Relaxed structures: P63/mmc Ti3AlC2(0001) on P63/mmc Ti2AlC(0001)

1 cell of Ti3AlC2(0001) on 1 of Ti2AlC(0001), with [1-210] along [11-20]; the film is strained by −0.5% and −0.5% in the plane and +0.4% along its normal. The learned potential PET-MAD placed the film on the substrate, for up to three pairs of terminations. DFT then relaxed up to 6 Å on each side of the interface, with the rest of the substrate held and the rest of the film rigid, and the same atoms of each slab alone.

The interface (4 Al, 6 C and 10 Ti atoms), relaxed in r2SCAN+rVV10:
20
Lattice="3.052 0 0 -1.526 2.6431 0 0 0 44.8" pbc="T T F"
Al 0.006 1.76 7.286
Ti 1.527 0.881 9.519
C -1.525 2.642 10.682
Ti 0.001 1.762 11.828
Al 1.526 0.881 14.077
Ti 0.032 1.768 16.358
C 0.035 0.006 17.491
Ti 1.561 0.89 18.666
Ti 0.067 1.787 21.229
C 0.069 0.025 22.326
Ti 1.596 0.906 23.611
C 0.072 1.787 24.907
Ti 0.073 0.025 25.986
Al 1.598 0.906 28.273
Ti 0.072 0.025 30.561
C 0.073 1.787 31.645
Ti 1.598 0.906 32.938
C 0.073 0.024 34.222
Ti 0.072 1.786 35.315
Al 1.601 0.907 37.558

The slab of P63/mmc Ti2AlC(0001) alone (2 Al, 2 C and 4 Ti atoms), relaxed in r2SCAN+rVV10:
8
Lattice="3.052 0 0 -1.526 2.6431 0 0 0 25.6" pbc="T T F"
Al 0.006 1.76 7.131
Ti 1.527 0.881 9.364
C -1.525 2.642 10.528
Ti 0.001 1.762 11.674
Al 1.526 0.881 13.923
Ti 0.004 1.758 16.184
C -1.523 2.639 17.358
Ti 1.531 0.876 18.473

The strained slab of P63/mmc Ti3AlC2(0001) alone (2 Al, 4 C and 6 Ti atoms), relaxed in r2SCAN+rVV10:
12
Lattice="3.052 0 0 -1.526 2.6431 0 0 0 30.24" pbc="T T F"
Ti 0.146 1.819 6.987
C 0.148 0.056 8.015
Ti 1.674 0.937 9.341
C 0.147 1.818 10.624
Ti 0.147 0.056 11.701
Al 1.673 0.937 13.989
Ti 0.147 0.056 16.276
C 0.147 1.818 17.36
Ti 1.672 0.937 18.654
C 0.147 0.056 19.937
Ti 0.146 1.818 21.031
Al 1.675 0.939 23.273

The interface (4 Al, 6 C and 10 Ti atoms), relaxed in r2SCAN+rVV10:
20
Lattice="3.052 0 0 -1.526 2.6431 0 0 0 43.2" pbc="T T F"
Al 0.006 1.76 6.648
Ti 1.527 0.881 8.881
C -1.525 2.642 10.044
Ti 0.001 1.762 11.19
Al 1.526 0.881 13.439
Ti 0.001 1.758 15.701
C 1.527 2.639 16.846
Ti 1.526 0.877 17.991
Al 0.002 1.754 20.254
Ti 1.522 0.874 22.537
C 1.523 2.636 23.613
Ti -0.002 1.754 24.906
C 1.525 0.872 26.194
Ti 1.525 2.634 27.279
Al -0.001 1.753 29.566
Ti 1.525 2.634 31.853
C 1.525 0.873 32.931
Ti -0.003 1.753 34.214
C 1.525 2.634 35.532
Ti 1.523 0.872 36.586

The strained slab of P63/mmc Ti3AlC2(0001) alone (2 Al, 4 C and 6 Ti atoms), relaxed in r2SCAN+rVV10:
12
Lattice="3.052 0 0 -1.526 2.6431 0 0 0 30.24" pbc="T T F"
Al -0.004 1.752 6.968
Ti 1.518 0.873 9.211
C 1.519 2.634 10.304
Ti -0.007 1.754 11.588
C 1.519 0.872 12.881
Ti 1.519 2.634 13.965
Al -0.007 1.753 16.252
Ti 1.519 2.634 18.539
C 1.519 0.873 19.617
Ti -0.009 1.753 20.9
C 1.519 2.634 22.218
Ti 1.517 0.872 23.272

The interface (4 Al, 6 C and 10 Ti atoms), relaxed in r2SCAN+rVV10:
20
Lattice="3.052 0 0 -1.526 2.6431 0 0 0 43.2" pbc="T T F"
Ti 0.001 1.76 6.636
C -1.524 2.64 7.786
Ti 1.529 0.878 8.934
Al 0 1.762 11.193
Ti 1.526 0.877 13.455
C 1.526 2.639 14.6
Ti -0.001 1.758 15.743
Al 1.523 0.876 18.009
Ti 0.003 1.752 20.288
C 1.528 2.633 21.366
Ti 1.527 0.871 22.657
C 0.001 1.753 23.949
Ti 1.525 2.634 25.028
Al 1.525 0.872 27.315
Ti 1.525 2.634 29.602
C -0.001 1.753 30.686
Ti 1.525 0.872 31.98
C 1.526 2.634 33.263
Ti -0.001 1.753 34.357
Al 1.528 0.874 36.599

The slab of P63/mmc Ti2AlC(0001) alone (2 Al, 2 C and 4 Ti atoms), relaxed in r2SCAN+rVV10:
8
Lattice="3.052 0 0 -1.526 2.6431 0 0 0 25.6" pbc="T T F"
Ti 0.001 1.76 7.132
C -1.524 2.64 8.282
Ti 1.529 0.878 9.43
Al 0 1.762 11.689
Ti 1.525 0.88 13.966
C 1.525 2.642 15.099
Ti -0.001 1.761 16.261
Al 1.521 0.883 18.479
